Relaxed surfaces of Ru3Rh12Pr4B8Hg9 (Cmmm)

Miller indices refer to the conventional cell with roughly a = 5.6 Å, b = 9.7 Å, c = 21.6 Å. A slab's termination, or an adsorbate's site, needn't be the most stable one. Unless it was free, the lattice is the bulk crystal's, which may come from another functional.

A (001) slab (16 B, 18 Hg, 8 Pr, 24 Rh and 6 Ru atoms), relaxed in r2SCAN:
72
Lattice="5.6303 0 0 -0.0939 9.6972 0 0 0 37.1096" pbc="T T F"
Hg 2.171 3.187 7.943
Hg 4.903 4.776 7.891
Hg 2.175 6.372 7.944
Hg 5.475 9.641 9.934
Hg 2.734 1.506 10.39
Hg 5.475 3.095 10.414
Hg 5.455 6.484 10.408
Hg 2.67 8.077 10.385
Hg 2.582 4.802 10.784
Rh 1.332 2.382 12.754
Rh 4.119 2.382 12.779
Rh 5.552 4.778 12.775
Rh 1.287 7.177 12.775
Rh 4.071 7.17 12.752
Rh 2.648 9.627 12.764
Pr 5.467 9.627 13.603
Pr 2.726 4.779 13.863
B 2.709 1.557 14.093
B 5.553 3.153 14.093
B 5.482 6.404 14.091
B 2.694 7.999 14.092
Ru 1.317 2.355 15.609
Rh 4.137 2.356 15.623
Rh 5.527 4.781 15.639
Rh 1.28 7.2 15.624
Ru 4.102 7.214 15.606
Rh 2.657 9.629 15.6
Pr 5.477 9.628 16.931
Pr 2.708 4.779 17.044
B 2.688 1.573 17.072
B 5.582 3.137 17.081
B 5.458 6.421 17.08
B 2.721 7.985 17.071
Rh 2.661 9.628 18.536
Ru 1.321 2.353 18.556
Rh 4.137 2.355 18.554
Rh 5.523 4.779 18.574
Rh 1.275 7.203 18.556
Ru 4.089 7.202 18.553
B 2.69 1.572 20.03
B 5.583 3.136 20.039
B 5.457 6.421 20.038
B 2.719 7.986 20.029
Pr 5.477 9.627 20.065
Pr 2.708 4.78 20.179
Ru 1.334 2.365 21.503
Rh 4.142 2.352 21.486
Rh 5.519 4.78 21.51
Rh 1.275 7.204 21.487
Ru 4.085 7.204 21.501
Rh 2.665 9.629 21.471
B 2.714 1.556 23.018
B 5.556 3.15 23.017
B 5.477 6.406 23.016
B 2.691 8.002 23.016
Pr 5.494 9.627 23.247
Pr 2.698 4.778 23.507
Rh 4.149 2.328 24.335
Rh 5.51 4.779 24.345
Rh 1.257 7.231 24.331
Rh 2.69 9.626 24.334
Rh 1.303 2.321 24.358
Rh 4.1 7.23 24.356
Hg 5.351 9.651 26.325
Hg 2.686 1.636 26.702
Hg 5.532 3.228 26.724
Hg 5.502 6.355 26.72
Hg 2.613 7.943 26.695
Hg 2.707 4.793 27.176
Hg 5.037 1.524 29.165
Hg 4.939 8.035 29.166
Hg 2.041 9.624 29.219

A (111) slab (24 B, 27 Hg, 12 Pr, 36 Rh and 9 Ru atoms), relaxed in r2SCAN with the first 41 atoms held:
108
Lattice="5.6303 0 0 -2.7682 22.0884 0 0 0 29.5303" pbc="T T F"
Pr 2.862 20.563 12.167
Hg 0.043 13.776 12.29
Rh 2.815 0 12.51
Hg -1.384 11.044 12.51
Hg 2.819 8.312 12.731
Pr 0 1.525 12.853
B 0.01 17.372 13.118
Rh 2.815 2.862 13.154
Pr 0 4.683 13.564
Rh -1.384 15.886 13.6
Rh 1.431 15.912 13.606
Rh 2.815 5.644 13.78
B -0.016 20.284 13.789
Hg 2.819 13.418 13.88
Hg 1.384 10.686 14.104
Ru -1.384 18.677 14.228
Rh 1.431 18.694 14.232
Hg 0 7.777 14.26
B 2.752 1.083 14.438
B 2.852 17.022 14.671
Ru -1.384 21.556 14.875
Rh 1.431 21.556 14.875
B 2.778 4.002 15.08
B 2.879 19.941 15.313
Ru 1.384 2.347 15.523
Rh 4.199 2.33 15.519
Hg 0 13.247 15.491
Hg 4.246 10.339 15.647
Hg 2.812 7.606 15.871
B 0.016 0.74 15.962
Rh 2.815 15.38 15.971
Rh 4.199 5.112 16.145
Rh 1.384 5.138 16.151
Pr 0 16.341 16.187
B -0.01 3.653 16.633
Rh 2.815 18.162 16.597
Pr 0 19.499 16.898
Hg 2.812 12.712 17.02
Hg 1.384 9.98 17.241
Rh 2.815 21.024 17.241
Hg -0.043 7.248 17.461
Hg 1.276 8.634 7.616
Hg 1.151 11.682 7.706
Rh 0.052 0.993 7.963
Pr 2.874 2.118 8.339
Hg 2.853 14.762 8.374
Rh 0.023 4.006 8.48
Hg 4.007 9.076 8.678
Rh -1.322 17.119 8.826
Rh 1.418 17.082 8.837
B 2.86 18.461 8.792
Pr 2.824 5.742 8.998
Rh -0.069 6.804 9.092
Hg 3.978 12.016 9.151
Hg 0.046 14.543 9.196
B 2.862 21.367 9.174
Ru 1.463 19.832 9.491
Rh -1.347 19.854 9.527
B -0.008 2.228 9.568
B 0.068 18.158 9.929
Rh 1.426 0.511 10.238
Ru 4.251 0.52 10.219
B 0.006 5.092 10.264
B 0.104 21.042 10.608
Rh 1.425 3.396 10.798
Ru 4.238 3.425 10.789
Hg 1.509 11.488 10.873
Hg 0.159 8.738 11.135
Rh 0.029 16.469 11.243
B 2.885 1.83 11.265
Rh 1.403 6.196 11.418
Rh 4.239 6.21 11.433
Pr 2.847 17.264 11.411
B 2.843 4.722 11.89
Rh 0.074 19.23 11.874
Pr 2.746 0.551 17.522
B 2.76 16.304 17.848
Rh -0.08 1.803 17.871
Rh 1.351 14.824 18.345
Rh -1.446 14.851 18.343
Pr 2.766 3.798 18.357
Rh -0.044 4.574 18.494
B 2.733 19.195 18.472
Hg 0.068 12.299 18.6
Ru 1.377 17.623 18.943
Rh -1.455 17.652 18.957
B 2.756 22.085 19.186
B -0.032 15.932 19.519
Rh -1.411 20.486 19.591
Ru 1.346 20.502 19.576
Hg -0.552 9.393 19.665
B -0.098 2.926 19.805
B -0.014 18.817 20.094
Rh 1.323 1.219 20.222
Ru 4.148 1.247 20.227
B -0.021 21.863 20.317
Hg -0.133 6.512 20.515
Rh -0.142 14.203 20.656
Pr 2.73 15.299 20.776
Rh 1.282 3.946 20.932
Rh 4.168 3.98 20.913
B 2.735 2.61 21.001
Hg 2.272 9.319 20.978
Hg 3.89 11.973 21.084
Rh -0.033 17.079 21.225
Hg 2.687 6.333 21.283
Pr 2.683 18.893 21.36
Hg 1.174 12.336 22.085

A (021) slab (24 B, 27 Hg, 12 Pr, 36 Rh and 9 Ru atoms), relaxed in r2SCAN with the first 42 atoms held:
108
Lattice="5.5832 0 0 -2.7916 22.0974 0 0 0 29.7212" pbc="T T F"
Ru 0 19.219 12.097
B 2.792 4.713 12.174
Pr 2.792 20.573 12.405
Hg 0 13.778 12.548
Ru 2.792 0 12.75
Hg 2.792 8.319 12.953
Pr 0 1.524 13.096
B 0 17.385 13.327
Ru 2.792 2.878 13.403
Hg 0 10.86 13.58
Pr 0 4.681 13.813
Rh -1.396 15.914 13.854
Rh 1.396 15.914 13.854
Rh 2.792 5.668 14.036
B 0 20.306 13.959
Hg 2.792 13.423 14.111
Hg 0 7.774 14.514
Rh -1.396 18.695 14.485
Rh 1.396 18.695 14.485
B 2.792 1.094 14.614
B 2.792 17.013 14.965
Hg 2.792 10.508 15.135
Rh -1.396 21.556 15.135
Rh 1.396 21.556 15.135
B 2.792 4.002 15.304
B 2.792 19.921 15.656
Rh 1.396 2.32 15.784
Rh 4.187 2.32 15.784
Hg 0 13.242 15.755
Hg 2.792 7.592 16.159
Rh 2.792 15.348 16.233
B 0 0.709 16.31
Rh 1.396 5.101 16.415
Rh 4.187 5.101 16.415
Pr 0 16.335 16.457
Hg 0 10.155 16.689
B 0 3.631 16.942
Ru 2.792 18.138 16.866
Pr 0 19.491 17.173
Hg 2.792 12.696 17.317
Ru 2.792 21.015 17.519
Hg 0 7.238 17.721
Hg 4.269 8.579 7.833
Ru 0.001 1.094 8.136
Hg 2.797 14.908 8.129
Hg 2.774 11.88 8.352
Pr 2.79 2.11 8.487
Ru 0.003 3.972 8.68
Hg 1.565 9.093 8.725
Rh -1.365 17.163 9.019
Rh 1.373 17.161 9.023
B 2.795 18.518 8.981
Pr 2.821 5.692 9.206
Rh 0.108 6.78 9.281
Hg 0.003 14.624 9.277
B 2.793 21.466 9.301
Rh -1.393 19.918 9.692
Rh 1.395 19.912 9.694
B 0.002 2.236 9.775
Hg -0.076 11.661 9.969
B 0.003 18.167 10.175
Rh 1.401 0.525 10.436
Rh 4.183 0.522 10.434
B 0.01 5.078 10.433
B 0.001 21.045 10.907
Rh 1.402 3.404 11.024
Rh 4.186 3.403 11.024
Hg 2.78 14.111 11.16
Hg -0.126 8.738 11.303
Rh 0.002 16.457 11.454
B 2.797 1.825 11.561
Rh 4.216 6.184 11.647
Hg 2.768 11.044 11.646
Pr 2.795 17.355 11.641
Rh 1.398 6.184 11.655
Pr 2.792 0.526 17.814
B 2.778 16.293 18.104
Ru 0.002 1.798 18.174
Hg 2.937 9.69 18.432
Pr 2.795 3.776 18.64
Rh -1.402 14.819 18.597
Rh 1.359 14.82 18.623
B 2.784 19.178 18.705
Rh 0.003 4.583 18.782
Hg 0.133 12.244 18.991
Rh -1.411 17.621 19.242
Rh 1.394 17.62 19.24
B 2.792 22.073 19.402
B -0.02 15.919 19.83
Rh -1.373 20.459 19.891
Rh 1.371 20.456 19.892
B 0.005 2.909 20.053
Hg 0.296 9.424 20.107
Rh 1.395 1.165 20.557
Rh 4.192 1.16 20.556
B -0.003 18.757 20.555
B 0 21.803 20.664
Hg 0.03 6.498 20.805
Rh -0.085 14.201 20.958
Pr 2.762 15.145 21.05
Rh 1.368 3.91 21.22
Rh 4.233 3.904 21.225
B 2.797 2.562 21.319
Hg 3.089 9.207 21.537
Ru -0.007 17.023 21.543
Hg 2.819 6.261 21.633
Pr 2.793 18.754 21.689
Hg -1.489 11.981 21.779

A (001) slab (8 B, 9 Hg, 4 Pr, 12 Rh and 3 Ru atoms), relaxed in r2SCAN with the first 21 atoms held:
36
Lattice="5.5832 0 0 -2.7916 4.8895 0 0 0 34.4928" pbc="T T F"
Rh 2.792 0 12.743
Rh -1.396 2.445 12.769
Rh 1.396 2.445 12.769
Pr 0 0 13.755
B 2.792 1.605 14.086
B 0 3.285 14.086
Ru 2.792 0 15.604
Rh -1.396 2.445 15.621
Rh 1.396 2.445 15.621
Pr 0 0 16.992
B 2.792 1.575 17.075
B 0 3.315 17.075
Ru 2.792 0 18.555
Rh -1.396 2.445 18.555
Rh 1.396 2.445 18.555
B 2.792 1.575 20.034
B 0 3.315 20.034
Pr 0 0 20.118
Ru 2.792 0 21.506
Rh -1.396 2.445 21.489
Rh 1.396 2.445 21.489
Hg 0 1.608 7.589
Hg 2.792 3.281 7.589
Hg 2.792 0 7.681
Hg 2.792 1.661 10.392
Hg 0 3.229 10.392
Hg 0 0 10.535
B 2.792 1.607 23.012
B 0 3.283 23.012
Pr 0 0 23.402
Rh -1.396 2.445 24.328
Rh 1.396 2.445 24.328
Rh 2.792 0 24.351
Hg 2.792 1.635 26.696
Hg 0 3.255 26.696
Hg 0 0 26.77

A (111) slab (24 B, 27 Hg, 12 Pr, 36 Rh and 9 Ru atoms), relaxed in r2SCAN with the first 40 atoms held:
108
Lattice="5.6303 0 0 -2.7682 22.0884 0 0 0 29.4861" pbc="T T F"
B -0.01 3.653 12.245
Rh 2.815 18.162 12.209
Pr 0 19.499 12.51
Hg 2.812 12.712 12.633
Hg 1.384 9.98 12.853
Rh 2.815 21.024 12.853
Hg -0.043 7.248 13.074
Pr 2.768 0.461 13.197
Rh -0.047 1.798 13.497
B 2.778 16.307 13.461
Pr 2.768 3.618 13.907
Rh -1.431 14.848 13.949
Rh 1.384 14.822 13.943
Rh -0.047 4.58 14.123
B 2.752 19.22 14.132
Hg -0.043 12.354 14.223
Hg 4.152 9.621 14.448
Hg 2.768 6.713 14.603
Rh -1.431 17.63 14.575
Ru 1.384 17.613 14.571
B 5.52 0.018 14.782
B -0.01 15.958 15.014
Rh -1.431 20.492 15.219
Ru 1.384 20.492 15.219
B -0.084 2.938 15.423
B 0.016 18.877 15.656
Hg 2.768 12.183 15.834
Rh 1.337 1.266 15.863
Ru 4.152 1.283 15.866
Hg 1.384 9.274 15.99
Hg -0.051 6.541 16.214
Rh -0.047 14.315 16.314
B 0.016 21.764 16.305
Rh 1.337 4.048 16.489
Rh 4.152 4.074 16.494
Pr 2.768 15.277 16.53
Rh -0.047 17.098 16.94
B 2.759 2.588 16.976
Pr 2.768 18.435 17.241
Hg -0.051 11.647 17.363
Hg 2.807 16.806 6.753
Hg 4.018 7.709 7.998
Hg 3.976 10.738 8.044
Pr 2.95 20.064 7.991
Rh 0.039 22.036 8.211
Hg 0.002 13.685 8.636
Pr 0.031 1.405 8.695
Rh 2.804 2.995 8.841
Hg 1.149 8.08 9.039
B 0.016 17.346 9.019
Rh -1.429 16.002 9.116
Rh 1.46 16.027 9.111
Pr -0.04 4.867 9.362
B 0.004 20.339 9.379
Rh 2.723 5.812 9.465
Hg 1.162 10.984 9.544
Hg 2.833 13.473 9.534
B 2.771 1.169 9.864
Ru -1.359 18.703 9.867
Rh 1.391 18.733 9.865
B 2.843 17.035 10.285
Rh 1.442 21.542 10.511
Ru -1.385 21.562 10.504
B 2.778 4.061 10.609
B 2.88 19.98 10.973
Ru 1.381 2.372 11.133
Rh 4.191 2.34 11.152
Hg 4.285 10.437 11.209
Hg 2.921 7.694 11.53
B 0.029 0.765 11.598
Rh 2.805 15.391 11.578
Rh 4.171 5.134 11.779
Rh 1.383 5.156 11.789
Pr -0.005 16.126 11.76
Rh -0.073 19.957 17.567
Hg 4.301 8.822 17.789
Hg 2.694 6.142 17.924
Pr 2.743 21.541 17.886
Rh 2.684 0.732 18.209
B -0.078 15.234 18.188
Pr -0.094 2.712 18.702
Rh -1.472 13.775 18.719
Rh 1.339 13.791 18.747
B -0.107 18.131 18.847
Rh 2.727 3.488 18.853
Hg 2.75 11.195 19.051
Ru -1.501 16.609 19.216
Rh 1.337 16.627 19.223
B -0.088 20.976 19.537
Hg 1.484 8.474 19.592
B 2.756 14.829 19.927
Ru -1.477 19.4 19.918
Rh 1.351 19.384 19.918
B 2.691 1.818 20.146
B 2.773 17.812 20.291
Ru 1.296 0.154 20.546
Rh 4.104 0.124 20.551
B 2.761 20.743 20.596
Hg -0.081 11.789 20.787
Hg 2.688 5.376 20.938
Hg 4.454 7.88 20.868
Rh 2.788 13.148 21.004
Pr -0.099 14.94 21.146
B -0.106 1.491 21.345
Rh 4.067 2.823 21.299
Rh 1.334 2.861 21.274
Rh 2.728 16.119 21.487
Hg -0.115 5.159 21.793

A (110) slab (24 B, 27 Hg, 12 Pr, 36 Rh and 9 Ru atoms), relaxed in r2SCAN with the first 36 atoms held:
108
Lattice="5.6303 0 0 0 21.5496 0 0 0 29.3154" pbc="T T F"
Rh 5.583 0 12.629
Pr 2.768 1.563 12.629
Rh 5.583 2.934 12.629
Pr 2.768 4.8 12.629
Rh 5.583 5.785 12.629
Hg 2.768 7.971 12.629
Hg 2.768 13.578 12.629
Rh 5.583 15.764 12.629
Pr 2.768 16.75 12.629
Rh 5.583 18.616 12.629
Pr 2.768 19.987 12.629
Hg 1.384 10.775 13.419
Hg 5.58 8.158 14.238
Hg 5.58 13.392 14.238
B 5.52 1.479 14.272
B 5.546 4.468 14.257
B 5.546 17.081 14.257
B 5.52 20.07 14.272
Rh 1.337 0 15.053
Ru 4.152 0 15.053
Rh 1.337 2.934 15.053
Ru 4.152 2.951 15.053
Rh 1.337 5.785 15.053
Rh 4.152 5.812 15.053
Hg 4.152 10.775 15.053
Rh 4.152 15.738 15.053
Rh 1.337 15.764 15.053
Rh 1.337 18.616 15.053
Ru 4.152 18.599 15.053
B 2.785 1.479 15.834
B 2.759 4.468 15.849
B 2.759 17.081 15.849
B 2.785 20.07 15.834
Hg 2.725 8.158 15.868
Hg 2.725 13.392 15.868
Hg 1.29 10.775 16.687
Hg 4.001 7.934 6.514
Hg 4.001 13.616 6.514
Rh 2.804 3.026 7.84
Rh 2.85 5.781 7.788
Hg 4.345 10.775 7.787
Rh 2.85 15.769 7.788
Rh 2.804 18.524 7.84
Rh 2.811 0 7.851
Pr 0.034 5.195 7.922
Pr 0.034 16.354 7.922
Pr 0.024 1.654 8.04
Pr 0.024 19.896 8.04
B 2.774 1.502 9.287
Hg 2.662 8.2 9.29
Hg 2.662 13.349 9.29
B 2.774 20.048 9.287
B 2.783 4.476 9.372
B 2.783 17.074 9.372
Hg 1.234 10.775 9.692
Ru 1.388 0 10.204
Rh 4.194 0 10.235
Ru 1.369 2.979 10.21
Rh 4.184 2.963 10.243
Rh 1.401 5.844 10.247
Rh 4.189 5.823 10.243
Rh 1.401 15.706 10.247
Rh 4.189 15.726 10.243
Ru 1.369 18.571 10.21
Rh 4.184 18.587 10.243
Hg 5.529 8.211 10.841
Hg 5.529 13.339 10.841
B 0.026 1.483 11.002
B 5.616 4.478 10.997
B 5.616 17.072 10.997
B 0.026 20.067 11.002
Hg 4.067 10.775 11.571
Rh 2.684 0 17.443
Pr 5.512 1.578 17.43
Pr 5.512 19.971 17.43
Rh 2.683 2.945 17.453
Pr 5.531 4.837 17.482
Rh 2.725 5.802 17.48
Rh 2.725 15.748 17.48
Pr 5.531 16.713 17.482
Rh 2.683 18.604 17.453
Hg 5.577 8.025 17.641
Hg 5.577 13.524 17.641
Hg 4.255 10.775 18.299
B 2.677 1.466 19.116
B 2.685 4.459 19.109
B 2.685 17.091 19.109
B 2.677 20.083 19.116
Hg 2.721 8.085 19.311
Hg 2.721 13.465 19.311
Ru 1.292 0 19.831
Rh 4.115 0 19.843
Ru 1.305 2.901 19.867
Rh 4.101 2.875 19.875
Rh 1.295 5.72 19.948
Rh 1.295 15.83 19.948
Ru 1.305 18.649 19.867
Rh 4.101 18.674 19.875
Rh 4.079 5.683 19.982
Rh 4.079 15.866 19.982
Hg 1.825 10.775 20.235
B 5.534 1.466 20.259
B 5.518 4.38 20.33
B 5.518 17.169 20.33
B 5.534 20.083 20.259
Hg 5.48 7.909 20.967
Hg 5.48 13.64 20.967
Hg 4.728 10.775 21.543

A (021) slab (24 B, 27 Hg, 12 Pr, 36 Rh and 9 Ru atoms), relaxed in r2SCAN with the first 57 atoms held:
108
Lattice="5.5832 0 0 -2.7916 22.0974 0 0 0 31.8309" pbc="T T F"
B 2.792 4.002 12.098
B 2.792 19.921 12.449
Hg 0 13.242 12.548
Rh 1.396 2.32 12.577
Rh 4.187 2.32 12.577
Hg 2.792 7.592 12.952
Rh 2.792 15.348 13.026
B 0 0.709 13.104
Rh 1.396 5.101 13.208
Rh 4.187 5.101 13.208
Pr 0 16.335 13.25
Hg 0 10.155 13.482
B 0 3.631 13.736
Ru 2.792 18.138 13.659
Pr 0 19.491 13.966
Hg 2.792 12.696 14.11
Ru 2.792 21.015 14.312
Hg 0 7.238 14.514
Pr 2.792 0.442 14.658
B 2.792 16.303 14.889
Ru 0 1.796 14.965
Hg 2.792 9.779 15.142
Pr 2.792 3.599 15.374
Rh -1.396 14.833 15.416
Rh 1.396 14.833 15.416
B 2.792 19.224 15.521
Rh 0 4.586 15.598
Hg 0 12.342 15.672
Rh -1.396 17.614 16.047
Rh 1.396 17.614 16.047
Hg 2.792 6.692 16.076
B 0 0.012 16.175
B 0 15.931 16.527
Hg 0 9.426 16.696
Rh -1.396 20.475 16.696
Rh 1.396 20.475 16.696
B 0 2.921 16.866
B 0 18.839 17.217
Rh 1.396 1.238 17.345
Rh 4.187 1.238 17.345
Hg 2.792 12.16 17.317
Hg 0 6.51 17.72
Rh 0 14.266 17.794
B 0 21.725 17.872
Rh 1.396 4.019 17.976
Rh 4.187 4.019 17.976
Pr 2.792 15.253 18.018
Hg 2.792 9.073 18.251
Ru 0 17.056 18.427
B 2.792 2.549 18.504
Pr 2.792 18.409 18.735
Hg 0 11.614 18.878
Ru 0 19.934 19.08
Hg 2.792 6.156 19.283
Pr 2.792 21.458 19.426
Ru 2.792 0.714 19.733
B 0 15.221 19.657
Hg 0.084 15.983 5.695
Rh -0.008 16.429 8.295
Pr 2.784 16.983 8.538
Ru -0.005 19.13 8.938
Hg -0.017 13.771 9.17
Pr 2.794 20.426 9.411
Ru 0.003 22.061 9.583
Hg -0.292 10.872 10.049
Pr 0 1.573 10.107
Hg 4.001 8.075 10.074
B -0.004 17.398 10.112
Ru 2.784 2.969 10.275
B -0.001 20.303 10.618
Rh -1.392 15.85 10.68
Rh 1.38 15.848 10.68
Pr 0.062 5.091 10.771
Rh 2.866 5.654 10.819
Hg 2.777 13.372 10.845
B 2.79 1.15 11.244
Rh -1.398 18.642 11.3
Rh 1.395 18.641 11.3
Hg 2.542 10.457 11.672
B 2.787 17.001 11.75
Rh -1.393 21.547 11.934
Rh 1.392 21.548 11.935
Hg 0.002 8.867 20.072
Pr -0.001 2.554 20.174
Rh -1.379 13.796 20.22
Rh 1.378 13.796 20.221
B 0 18.137 20.303
Rh 2.79 3.507 20.358
Hg 0.003 5.736 20.659
Hg 2.793 11.403 20.758
Rh -1.391 16.566 20.842
Rh 1.392 16.566 20.842
B 2.791 14.974 20.903
B 0 21.006 20.951
Rh -1.4 19.377 21.461
Rh 1.4 19.378 21.461
B 2.791 1.833 21.621
B 2.792 17.856 21.56
Hg 2.796 8.508 21.695
Rh 1.403 0.076 22.117
Rh 4.179 0.077 22.117
B 2.791 20.711 22.208
Hg 2.793 5.364 22.513
Rh 1.421 2.799 22.804
Rh 4.16 2.8 22.803
B 0 1.458 22.889
Hg 0.003 7.879 23.184
Hg 0 4.939 23.858
